Relaxed structures: Cmcm Hf3AlN(021) on Fm-3m MgO(100)

2 cells of Hf3AlN(021) on 8 of MgO(100), with [100] along [01-3]; the film is strained by +2.3% and −0.9% in the plane and −0.2% along its normal. The learned potential PET-MAD placed the film on the substrate, for up to three pairs of terminations. DFT then relaxed up to 6 Å on each side of the interface, with the rest of the substrate held and the rest of the film rigid, and the same atoms of each slab alone.

The interface (12 Al, 36 Hf, 72 Mg, 12 N and 72 O atoms), relaxed in r2SCAN+rVV10:
204
Lattice="2.9591 5.9181 0 -8.8772 5.9181 0 0 0 46.08" pbc="T T F"
O -1.482 1.479 6.932
Mg -2.962 2.959 6.948
Mg -0.003 2.959 6.948
O -4.441 4.438 6.932
O -1.482 4.438 6.932
O 1.477 4.438 6.932
Mg -5.921 5.918 6.948
Mg -2.962 5.918 6.948
Mg -0.003 5.918 6.948
Mg 2.956 5.918 6.948
O -7.4 7.397 6.932
O -4.441 7.397 6.932
O -1.482 7.397 6.932
Mg -5.921 8.877 6.948
Mg -2.962 8.877 6.948
O -4.441 10.357 6.932
Mg -1.482 1.479 9.036
Mg -4.441 4.439 9.036
Mg -1.482 4.439 9.036
Mg 1.477 4.439 9.036
Mg -7.4 7.397 9.036
Mg -4.441 7.397 9.036
Mg -1.482 7.397 9.036
Mg -4.441 10.357 9.036
O -2.962 2.958 9.055
O -0.003 2.958 9.055
O -5.921 5.918 9.055
O -2.962 5.918 9.055
O -0.003 5.918 9.055
O 2.956 5.918 9.055
O -5.921 8.877 9.055
O -2.962 8.877 9.055
O -1.481 1.479 11.148
Mg -2.961 2.959 11.131
Mg -0.002 2.959 11.131
O -4.44 4.438 11.148
O -1.481 4.438 11.148
O 1.478 4.438 11.148
Mg -5.92 5.918 11.131
Mg -2.961 5.918 11.131
Mg -0.002 5.918 11.131
Mg 2.957 5.918 11.131
O -7.399 7.397 11.148
O -4.44 7.397 11.148
O -1.481 7.397 11.148
Mg -5.92 8.877 11.131
Mg -2.961 8.877 11.131
O -4.44 10.356 11.148
O 0 0 13.231
Mg -1.479 1.48 13.231
O -2.959 2.959 13.231
O 0 2.959 13.231
Mg -4.439 4.439 13.231
Mg -1.479 4.439 13.231
Mg 1.48 4.439 13.231
O -5.918 5.918 13.231
O -2.959 5.918 13.231
O 0 5.918 13.231
Mg -7.398 7.398 13.231
Mg -4.439 7.398 13.231
Mg -1.479 7.398 13.231
O -5.918 8.877 13.231
O -2.959 8.877 13.231
Mg -4.439 10.357 13.231
Mg 0 0 15.323
O -1.479 1.48 15.323
Mg -2.959 2.959 15.323
Mg 0 2.959 15.323
O -4.439 4.439 15.323
O -1.479 4.439 15.323
O 1.48 4.439 15.323
Mg -5.918 5.918 15.323
Mg -2.959 5.918 15.323
Mg 0 5.918 15.323
O -7.398 7.398 15.323
O -4.439 7.398 15.323
O -1.479 7.398 15.323
Mg -5.918 8.877 15.323
Mg -2.959 8.877 15.323
O -4.439 10.357 15.323
O 0 0 17.416
Mg -1.479 1.48 17.416
O -2.959 2.959 17.416
O 0 2.959 17.416
Mg -4.439 4.439 17.416
Mg -1.479 4.439 17.416
Mg 1.48 4.439 17.416
O -5.918 5.918 17.416
O -2.959 5.918 17.416
O 0 5.918 17.416
Mg -7.398 7.398 17.416
Mg -4.439 7.398 17.416
Mg -1.479 7.398 17.416
O -5.918 8.877 17.416
O -2.959 8.877 17.416
Mg -4.439 10.357 17.416
O -1.485 1.481 19.509
Mg -2.966 2.956 19.513
Mg -0.005 2.958 19.515
O -4.452 4.443 19.508
O -1.491 4.437 19.511
O 1.482 4.436 19.512
Mg -5.921 5.92 19.511
Mg -2.96 5.921 19.515
Mg -0.009 5.92 19.516
Mg 2.953 5.919 19.515
O -7.39 7.389 19.517
O -4.441 7.399 19.528
O -1.497 7.405 19.521
Mg -5.919 8.877 19.514
Mg -2.965 8.877 19.516
O -4.436 10.357 19.524
Mg -1.505 1.494 21.606
O 0.004 2.935 21.598
O -3.005 2.976 21.615
Mg -4.434 4.43 21.564
Mg -1.492 4.437 21.613
Mg 1.44 4.441 21.605
O -8.858 5.923 21.613
O -3.003 5.91 21.623
O -0.01 5.924 21.579
Mg -7.409 7.404 21.606
Mg -4.415 7.397 21.635
Mg -1.48 7.391 21.642
O -5.91 8.861 21.607
Mg -4.456 10.362 21.62
O -5.917 5.896 21.672
O -2.964 8.923 21.673
O -1.486 1.48 23.642
O -1.536 4.444 23.603
O 1.453 4.414 23.639
Mg -5.945 8.887 23.64
Mg -5.88 5.926 23.724
Mg 2.85 5.974 23.682
O -4.394 7.394 23.732
O -1.484 7.403 23.695
Mg -2.93 2.904 23.811
Mg -0.082 2.999 23.799
Mg -2.901 5.912 23.797
Mg -0.005 5.896 23.773
O -7.3 7.394 23.832
Mg -2.966 8.835 23.817
O -4.578 10.382 23.842
O -4.51 4.456 24.148
Hf -7.002 7.327 26.034
Hf -5.104 10.47 26.037
Hf -5.055 4.685 26.319
Al -0.994 6.728 26.388
Hf -1.088 1.198 26.56
Al -2.339 3.653 26.57
Hf 0.392 4.197 26.721
Hf -3.925 7.805 26.663
N 2.115 5.161 27.621
N 0.62 2.23 27.682
Hf -2.566 5.55 28.519
Hf -1.093 8.494 28.546
Hf -8.113 6.226 28.722
Al -5.275 6.549 28.702
Hf -6.499 9.133 28.668
Al -3.67 9.737 28.704
Hf -0.912 2.933 29.198
Hf 0.572 5.898 29.201
N -2.877 3.833 29.972
N -1.397 6.788 29.961
Hf -3.39 7.675 30.684
Hf -4.808 4.703 30.77
Al 0.965 3.877 31.131
Al -0.53 0.919 31.16
Hf -6.545 7.332 31.322
Hf -5.066 10.291 31.322
Hf -3.18 2.124 31.386
Hf -1.701 5.083 31.386
N -6.288 5.388 32.346
N -4.809 8.347 32.346
Hf -0.514 2.728 33.303
Hf 0.966 5.688 33.303
Hf -4.546 6.402 33.364
Hf -3.066 9.361 33.364
Al -3.172 3.946 33.562
Al -1.693 6.905 33.562
Hf -7.76 6.067 33.943
Hf -6.281 9.027 33.943
N -0.81 1.024 34.732
N 0.67 3.984 34.732
Hf -2.747 1.917 35.473
Hf -1.268 4.876 35.473
Al -5.863 7.032 35.907
Al -4.384 9.991 35.907
Hf -4.484 4.552 36.064
Hf -3.004 7.511 36.064
Hf 0.331 2.297 36.157
Hf 1.811 5.256 36.157
N -2.704 5.541 37.025
N -1.225 8.5 37.025
Hf -2.484 3.606 38.071
Hf -1.004 6.565 38.071
Hf -7.254 5.908 38.26
Hf -5.774 8.867 38.26
Al -1.13 1.116 38.417
Al 0.35 4.075 38.417
Hf -4.107 6.217 38.685
Hf -2.627 9.176 38.685
N -5.864 7.069 39.194
N -4.384 10.028 39.194

The strained slab of Cmcm Hf3AlN(021) alone (12 Al, 36 Hf and 12 N atoms), relaxed in r2SCAN+rVV10:
60
Lattice="2.9591 5.9181 0 -8.8772 5.9181 0 0 0 26.88" pbc="T T F"
Hf -6.847 7.428 6.9
Hf -5.367 10.388 6.9
Al -2.465 3.68 7.122
Al -0.986 6.638 7.121
Hf -1.109 1.197 7.402
Hf 0.371 4.156 7.402
Hf -5.285 4.842 7.442
Hf -3.805 7.802 7.442
N 0.576 2.216 8.417
N 2.055 5.175 8.417
Hf -2.611 5.514 9.284
Hf -1.131 8.473 9.284
Hf -8.091 6.201 9.489
Hf -6.611 9.16 9.489
Al -5.265 6.689 9.553
Al -3.785 9.649 9.554
Hf -0.947 2.923 9.968
Hf 0.533 5.882 9.968
N -2.9 3.808 10.733
N -1.421 6.768 10.733
Hf -4.866 4.696 11.508
Hf -3.386 7.655 11.508
Al -0.565 0.912 11.928
Al 0.914 3.872 11.928
Hf -6.584 7.324 12.104
Hf -5.104 10.283 12.104
Hf -1.739 5.075 12.169
Hf -0.26 8.034 12.169
N -6.327 5.38 13.128
N -4.847 8.339 13.128
Hf -0.552 2.721 14.085
Hf 0.928 5.68 14.085
Hf -4.585 6.394 14.146
Hf -3.105 9.354 14.146
Al -3.211 3.938 14.344
Al -1.731 6.897 14.344
Hf -7.799 6.06 14.725
Hf -6.319 9.019 14.725
N -0.848 1.017 15.515
N 0.631 3.976 15.515
Hf -2.785 1.909 16.256
Hf -1.306 4.868 16.256
Al -5.902 7.024 16.69
Al -4.422 9.983 16.69
Hf -4.522 4.545 16.847
Hf -3.042 7.504 16.847
Hf 0.293 2.289 16.939
Hf 1.773 5.248 16.939
N -2.743 5.533 17.808
N -1.263 8.492 17.808
Hf -2.522 3.598 18.853
Hf -1.043 6.557 18.853
Hf -7.292 5.9 19.042
Hf -5.813 8.859 19.042
Al -1.168 1.108 19.2
Al 0.311 4.067 19.2
Hf -4.145 6.21 19.467
Hf -2.666 9.169 19.467
N -5.902 7.062 19.977
N -4.423 10.021 19.977

The interface (12 Al, 36 Hf, 72 Mg, 12 N and 72 O atoms), relaxed in r2SCAN+rVV10:
204
Lattice="2.9591 5.9181 0 -8.8772 5.9181 0 0 0 46.08" pbc="T T F"
O -1.482 1.479 7.054
Mg -2.962 2.959 7.07
Mg -0.003 2.959 7.07
O -4.441 4.438 7.054
O -1.482 4.438 7.054
O 1.477 4.438 7.054
Mg -5.921 5.918 7.07
Mg -2.962 5.918 7.07
Mg -0.003 5.918 7.07
Mg 2.956 5.918 7.07
O -7.4 7.397 7.054
O -4.441 7.397 7.054
O -1.482 7.397 7.054
Mg -5.921 8.877 7.07
Mg -2.962 8.877 7.07
O -4.441 10.357 7.054
Mg -1.482 1.479 9.159
O -2.962 2.958 9.177
O -0.003 2.958 9.177
Mg -4.441 4.439 9.159
Mg -1.482 4.439 9.159
Mg 1.477 4.439 9.159
O -5.921 5.918 9.177
O -2.962 5.918 9.177
O -0.003 5.918 9.177
O 2.956 5.918 9.177
Mg -7.4 7.397 9.159
Mg -4.441 7.397 9.159
Mg -1.482 7.397 9.159
O -5.921 8.877 9.177
O -2.962 8.877 9.177
Mg -4.441 10.357 9.159
O -1.481 1.479 11.271
Mg -2.961 2.959 11.253
Mg -0.002 2.959 11.253
O -4.44 4.438 11.271
O -1.481 4.438 11.271
O 1.478 4.438 11.271
Mg -5.92 5.918 11.253
Mg -2.961 5.918 11.253
Mg -0.002 5.918 11.253
Mg 2.957 5.918 11.253
O -7.399 7.397 11.271
O -4.44 7.397 11.271
O -1.481 7.397 11.271
Mg -5.92 8.877 11.253
Mg -2.961 8.877 11.253
O -4.44 10.356 11.271
O 0 0 13.353
Mg -1.479 1.48 13.353
O -2.959 2.959 13.353
O 0 2.959 13.353
Mg -4.439 4.439 13.353
Mg -1.479 4.439 13.353
Mg 1.48 4.439 13.353
O -5.918 5.918 13.353
O -2.959 5.918 13.353
O 0 5.918 13.353
Mg -7.398 7.398 13.353
Mg -4.439 7.398 13.353
Mg -1.479 7.398 13.353
O -5.918 8.877 13.353
O -2.959 8.877 13.353
Mg -4.439 10.357 13.353
Mg 0 0 15.446
O -1.479 1.48 15.446
Mg -2.959 2.959 15.446
Mg 0 2.959 15.446
O -4.439 4.439 15.446
O -1.479 4.439 15.446
O 1.48 4.439 15.446
Mg -5.918 5.918 15.446
Mg -2.959 5.918 15.446
Mg 0 5.918 15.446
O -7.398 7.398 15.446
O -4.439 7.398 15.446
O -1.479 7.398 15.446
Mg -5.918 8.877 15.446
Mg -2.959 8.877 15.446
O -4.439 10.357 15.446
O 0 0 17.538
Mg -1.479 1.48 17.538
O -2.959 2.959 17.538
O 0 2.959 17.538
Mg -4.439 4.439 17.538
Mg -1.479 4.439 17.538
Mg 1.48 4.439 17.538
O -5.918 5.918 17.538
O -2.959 5.918 17.538
O 0 5.918 17.538
Mg -7.398 7.398 17.538
Mg -4.439 7.398 17.538
Mg -1.479 7.398 17.538
O -5.918 8.877 17.538
O -2.959 8.877 17.538
Mg -4.439 10.357 17.538
Mg -0.005 0.005 19.63
O -1.478 1.479 19.641
Mg -2.967 2.963 19.643
Mg -0.01 2.959 19.636
O -4.447 4.444 19.633
O -1.474 4.432 19.638
O 1.482 4.433 19.637
Mg -5.914 5.923 19.639
Mg -2.963 5.916 19.642
Mg -0.007 5.917 19.64
O -7.404 7.406 19.638
O -4.448 7.407 19.636
O -1.478 7.389 19.634
Mg -5.914 8.877 19.635
Mg -2.956 8.874 19.639
O -4.449 10.362 19.639
O -0.014 0.009 21.73
Mg -1.521 1.484 21.744
O -2.967 2.959 21.721
Mg -1.492 4.441 21.749
Mg 1.47 4.431 21.701
O -2.971 5.91 21.72
O -5.934 5.965 21.743
Mg -7.396 7.411 21.714
Mg -1.48 7.392 21.744
O -2.966 8.876 21.708
Mg -4.41 10.375 21.72
O 0.031 2.959 21.788
Mg -4.445 4.44 21.756
O 0.016 5.881 21.753
Mg -4.441 7.384 21.751
O -5.955 8.881 21.802
Mg 2.935 5.927 23.736
O -4.393 10.423 23.701
O -1.532 1.447 23.781
O -1.486 4.449 23.801
Mg -2.965 5.895 23.836
O -4.426 7.37 23.838
O -1.525 7.404 23.792
Mg -2.939 8.874 23.804
Mg -2.976 2.946 23.914
Mg -0.135 2.99 23.897
O -4.438 4.417 23.861
Mg -5.713 8.896 23.916
Mg -5.889 5.883 24.019
Mg -0.094 5.972 23.98
O 1.613 4.41 24.188
O -7.616 7.451 24.208
N -6.253 6.246 26.144
N -5.067 9.309 26.086
Hf 1.974 4.31 26.259
Hf -8.066 7.291 26.334
Al -3.781 3.424 26.88
Al -2.179 6.511 26.909
Hf -6.641 4.555 27.134
Hf -5.013 7.543 27.098
Hf -0.959 3.971 27.158
Hf 0.584 6.941 27.224
N -0.612 1.981 28.102
N 0.847 4.942 28.134
Hf 1.109 2.978 29.115
Hf -3.685 5.225 29.062
Hf 2.607 5.92 29.118
Hf -2.234 8.21 29.087
Al -6.398 6.421 29.39
Al -4.929 9.363 29.43
Hf -2.079 2.66 29.758
Hf -0.613 5.613 29.751
N -4.042 3.551 30.51
N -2.569 6.507 30.506
Hf -5.973 4.421 31.296
Hf -4.494 7.38 31.296
Al -0.201 3.583 31.674
Al 1.279 6.542 31.674
Hf -2.855 4.796 31.938
Hf -7.699 7.045 31.874
Hf -1.375 7.755 31.938
Hf -6.22 10.004 31.874
N -7.442 5.101 32.898
N -5.962 8.06 32.898
Hf -1.667 2.442 33.855
Hf -0.188 5.401 33.855
Hf -5.7 6.115 33.916
Hf -4.22 9.074 33.916
Al -4.326 3.659 34.114
Al -2.846 6.618 34.114
Hf -7.424 8.741 34.511
Hf -5.944 11.701 34.511
N -0.499 3.706 35.289
N 0.981 6.665 35.289
Hf -2.437 4.594 36.071
Hf -0.958 7.553 36.071
Hf -5.64 4.266 36.546
Al -7.006 6.739 36.455
Hf -4.161 7.225 36.546
Al -5.526 9.698 36.455
Hf -0.807 2.004 36.729
Hf 0.673 4.963 36.729
N -3.95 5.297 37.583
N -2.471 8.256 37.583
Hf -6.985 8.586 38.599
Hf -5.505 11.545 38.599
Hf -3.745 3.373 38.676
Hf -2.266 6.332 38.676
Al -0.879 3.83 38.971
Al 0.601 6.789 38.971
Hf -5.398 5.997 39.127
Hf -3.918 8.956 39.127

The strained slab of Cmcm Hf3AlN(021) alone (12 Al, 36 Hf and 12 N atoms), relaxed in r2SCAN+rVV10:
60
Lattice="2.9591 5.9181 0 -8.8772 5.9181 0 0 0 26.88" pbc="T T F"
N -6.464 6.419 6.936
N -4.984 9.378 6.936
Hf 0.649 1.337 7.448
Hf 2.129 4.296 7.448
Al -3.767 3.452 7.698
Al -2.287 6.41 7.698
Hf -6.55 4.617 7.88
Hf -5.07 7.576 7.88
Hf -0.971 3.95 8.05
Hf 0.508 6.909 8.05
N -0.749 2.007 9.049
N 0.73 4.966 9.049
Hf -3.777 5.244 9.902
Hf -2.298 8.203 9.902
Hf 1.038 2.99 10.045
Hf 2.518 5.949 10.045
Al -6.476 6.441 10.202
Al -4.996 9.4 10.202
Hf -2.187 2.675 10.625
Hf -0.707 5.634 10.625
N -4.148 3.573 11.355
N -2.668 6.532 11.355
Hf -6.069 4.446 12.149
Hf -4.589 7.405 12.149
Al -0.296 3.608 12.527
Al 1.184 6.567 12.527
Hf -7.795 7.07 12.727
Hf -6.315 10.029 12.727
Hf -2.95 4.821 12.791
Hf -1.47 7.78 12.791
N -7.537 5.126 13.75
N -6.058 8.085 13.75
Hf -1.763 2.467 14.708
Hf -0.283 5.426 14.708
Hf -5.795 6.14 14.768
Hf -4.316 9.099 14.768
Al -4.421 3.684 14.967
Al -2.942 6.643 14.967
Hf 1.358 2.848 15.364
Hf 2.837 5.807 15.364
N -0.594 3.731 16.142
N 0.885 6.69 16.142
Hf -2.533 4.619 16.924
Hf -1.053 7.578 16.924
Al -7.101 6.764 17.308
Al -5.622 9.723 17.308
Hf -5.736 4.29 17.399
Hf -4.256 7.25 17.399
Hf -0.902 2.029 17.582
Hf 0.577 4.988 17.582
N -4.046 5.322 18.436
N -2.566 8.281 18.436
Hf -3.841 3.397 19.529
Hf -2.361 6.357 19.529
Hf -7.08 8.611 19.452
Hf -5.6 11.57 19.452
Al -0.974 3.855 19.824
Al 0.505 6.814 19.824
Hf -5.493 6.022 19.98
Hf -4.013 8.981 19.98

The interface (12 Al, 36 Hf, 72 Mg, 12 N and 72 O atoms), relaxed in r2SCAN+rVV10:
204
Lattice="2.9591 5.9181 0 -8.8772 5.9181 0 0 0 44.8" pbc="T T F"
O -1.482 1.479 6.513
Mg -2.962 2.959 6.529
Mg -0.003 2.959 6.529
O -4.441 4.438 6.513
O -1.482 4.438 6.513
O 1.477 4.438 6.513
Mg -5.921 5.918 6.529
Mg -2.962 5.918 6.529
Mg -0.003 5.918 6.529
Mg 2.956 5.918 6.529
O -7.4 7.397 6.513
O -4.441 7.397 6.513
O -1.482 7.397 6.513
Mg -5.921 8.877 6.529
Mg -2.962 8.877 6.529
O -4.441 10.357 6.513
Mg -1.482 1.479 8.617
O -2.962 2.958 8.636
O -0.003 2.958 8.636
Mg -4.441 4.439 8.617
Mg -1.482 4.439 8.617
Mg 1.477 4.439 8.617
O -5.921 5.918 8.636
O -2.962 5.918 8.636
O -0.003 5.918 8.636
O 2.956 5.918 8.636
Mg -7.4 7.397 8.617
Mg -4.441 7.397 8.617
Mg -1.482 7.397 8.617
O -5.921 8.877 8.636
O -2.962 8.877 8.636
Mg -4.441 10.357 8.617
O -1.481 1.479 10.729
Mg -2.961 2.959 10.712
Mg -0.002 2.959 10.712
O -4.44 4.438 10.729
O -1.481 4.438 10.729
O 1.478 4.438 10.729
Mg -5.92 5.918 10.712
Mg -2.961 5.918 10.712
Mg -0.002 5.918 10.712
Mg 2.957 5.918 10.712
O -7.399 7.397 10.729
O -4.44 7.397 10.729
O -1.481 7.397 10.729
Mg -5.92 8.877 10.712
Mg -2.961 8.877 10.712
O -4.44 10.356 10.729
O 0 0 12.812
Mg -1.479 1.48 12.812
O -2.959 2.959 12.812
O 0 2.959 12.812
Mg -4.439 4.439 12.812
Mg -1.479 4.439 12.812
Mg 1.48 4.439 12.812
O -5.918 5.918 12.812
O -2.959 5.918 12.812
O 0 5.918 12.812
Mg -7.398 7.398 12.812
Mg -4.439 7.398 12.812
Mg -1.479 7.398 12.812
O -5.918 8.877 12.812
O -2.959 8.877 12.812
Mg -4.439 10.357 12.812
Mg 0 0 14.904
O -1.479 1.48 14.904
Mg -2.959 2.959 14.904
Mg 0 2.959 14.904
O -4.439 4.439 14.904
O -1.479 4.439 14.904
O 1.48 4.439 14.904
Mg -5.918 5.918 14.904
Mg -2.959 5.918 14.904
Mg 0 5.918 14.904
O -7.398 7.398 14.904
O -4.439 7.398 14.904
O -1.479 7.398 14.904
Mg -5.918 8.877 14.904
Mg -2.959 8.877 14.904
O -4.439 10.357 14.904
O 0 0 16.997
Mg -1.479 1.48 16.997
O -2.959 2.959 16.997
O 0 2.959 16.997
Mg -4.439 4.439 16.997
Mg -1.479 4.439 16.997
Mg 1.48 4.439 16.997
O -5.918 5.918 16.997
O -2.959 5.918 16.997
O 0 5.918 16.997
Mg -7.398 7.398 16.997
Mg -4.439 7.398 16.997
Mg -1.479 7.398 16.997
O -5.918 8.877 16.997
O -2.959 8.877 16.997
Mg -4.439 10.357 16.997
O -1.474 1.488 19.093
Mg -2.953 2.957 19.095
Mg 0.009 2.965 19.103
O -4.447 4.442 19.087
O 1.492 4.436 19.091
O -1.487 4.45 19.093
Mg -8.875 5.917 19.107
Mg -5.929 5.914 19.09
Mg -2.954 5.918 19.088
Mg 0.012 5.917 19.103
O -7.384 7.388 19.106
O -4.441 7.393 19.088
O -1.488 7.397 19.099
Mg -5.924 8.883 19.101
Mg -2.961 8.874 19.088
O -4.428 10.352 19.106
Mg -4.437 4.431 21.135
Mg -4.453 7.385 21.128
Mg -1.462 1.492 21.197
O -2.991 2.995 21.186
O 0.028 2.986 21.171
Mg -1.476 4.449 21.19
Mg 1.482 4.444 21.221
O -3.024 5.932 21.24
O 0.025 5.923 21.181
Mg -7.396 7.41 21.225
Mg -1.451 7.392 21.199
O -5.892 8.851 21.232
O -2.97 8.863 21.217
Mg -4.454 10.347 21.225
O -5.912 11.813 21.194
O -5.865 5.898 21.267
O -1.4 1.516 23.199
O -1.526 4.46 23.16
O -7.36 7.411 23.231
O -1.449 7.431 23.201
Mg -0.051 3.012 23.325
Mg -8.848 5.943 23.34
Mg -2.987 8.797 23.271
O -4.454 10.297 23.254
Mg -2.888 2.914 23.403
Mg -6.024 5.913 23.406
Mg -2.808 5.901 23.393
Mg 0.013 6.007 23.389
O 1.451 4.453 23.491
Mg -5.956 8.9 23.49
O -4.634 4.362 23.827
O -4.325 7.289 23.838
N -0.611 3.499 25.505
N 0.621 6.468 25.488
Hf -4.988 4.072 25.882
Hf 1.112 4.538 25.864
Hf -3.81 7.062 25.988
Hf -0.616 1.575 26.108
Al -7.785 5.197 26.207
Al -6.517 7.972 26.358
Hf -2.087 4.367 26.683
Hf -0.758 7.321 26.683
N -4.085 5.313 27.456
N -2.677 8.281 27.463
Hf -4.584 9.121 28.227
Hf -6.012 6.136 28.297
Al -1.782 2.325 28.644
Al -0.255 5.321 28.641
Hf 1.105 2.843 28.849
Hf 2.615 5.805 28.841
Hf -4.439 3.588 28.866
Hf -2.933 6.543 28.88
N -6.036 9.773 29.839
N -7.508 6.826 29.851
Hf -1.743 4.169 30.803
Hf -0.263 7.128 30.803
Hf -7.255 4.883 30.864
Hf -5.775 7.842 30.864
Al -4.401 5.386 31.062
Al -2.922 8.345 31.062
Hf -0.112 1.589 31.443
Hf 1.367 4.549 31.443
N -2.052 2.482 32.224
N -0.572 5.441 32.224
Hf -3.988 3.376 33
Hf -2.508 6.335 33
Al -7.092 8.456 33.378
Al -5.613 11.415 33.378
Hf -0.86 3.743 33.631
Hf -5.714 6 33.578
Hf 0.62 6.702 33.631
Hf -4.234 8.959 33.578
N -5.463 4.057 34.592
N -3.983 7.016 34.592
Hf 0.295 1.407 35.539
Hf 1.775 4.366 35.539
Hf -3.736 5.083 35.684
Hf -2.256 8.043 35.684
Al -2.38 2.631 35.753
Al -0.9 5.59 35.753
Hf -6.95 4.746 36.156
Hf -5.471 7.705 36.156
N -7.385 8.578 36.944
N -5.905 11.537 36.944
Hf -0.466 3.565 37.699
Hf 1.014 6.524 37.699
Al -5.106 5.718 38.241
Al -3.626 8.677 38.241
Hf -3.674 3.207 38.253
Hf -2.194 6.166 38.253
Hf -7.776 6.929 38.351
Hf -6.297 9.888 38.351

The strained slab of Cmcm Hf3AlN(021) alone (12 Al, 36 Hf and 12 N atoms), relaxed in r2SCAN+rVV10:
60
Lattice="2.9591 5.9181 0 -8.8772 5.9181 0 0 0 26.88" pbc="T T F"
N -0.597 3.672 7.007
N 0.882 6.632 7.007
Hf -0.411 1.726 7.545
Hf 1.068 4.685 7.545
Hf -5.164 3.96 7.689
Hf -3.684 6.919 7.689
Al -6.328 8.085 7.784
Al -4.85 11.042 7.784
Hf -2.103 4.351 8.177
Hf -0.624 7.31 8.177
N -4.074 5.266 9.047
N -2.594 8.225 9.047
Hf -5.995 6.139 9.853
Hf -4.515 9.098 9.854
Al -1.695 2.346 10.175
Al -0.215 5.305 10.175
Hf 1.189 2.838 10.375
Hf 2.668 5.797 10.375
Hf -4.36 3.554 10.464
Hf -2.881 6.513 10.464
N -7.464 6.823 11.41
N -5.985 9.782 11.41
Hf -1.683 4.159 12.368
Hf -7.195 4.874 12.429
Hf -0.204 7.118 12.368
Hf -5.716 7.833 12.429
Al -4.342 5.377 12.627
Al -2.862 8.336 12.627
Hf -0.053 1.58 13.008
Hf 1.427 4.539 13.008
N -1.992 2.473 13.789
N -0.512 5.432 13.789
Hf -3.928 3.366 14.565
Hf -2.449 6.326 14.565
Al -7.033 8.447 14.943
Al -5.553 11.406 14.943
Hf -5.654 5.991 15.142
Hf -4.175 8.95 15.142
Hf -0.8 3.733 15.196
Hf 0.679 6.693 15.196
N -5.403 4.047 16.157
N -3.923 7.006 16.157
Hf 0.355 1.398 17.104
Hf 1.834 4.356 17.104
Hf -3.676 5.074 17.249
Hf -2.197 8.033 17.249
Al -2.32 2.621 17.317
Al -0.841 5.58 17.317
Hf -6.891 4.736 17.721
Hf -5.411 7.696 17.721
N -7.325 8.569 18.509
N -5.845 11.528 18.509
Hf -0.406 3.556 19.263
Hf 1.074 6.515 19.263
Hf -3.614 3.197 19.818
Al -5.046 5.709 19.806
Hf -2.135 6.157 19.818
Al -3.567 8.668 19.806
Hf -7.717 6.92 19.915
Hf -6.237 9.879 19.915
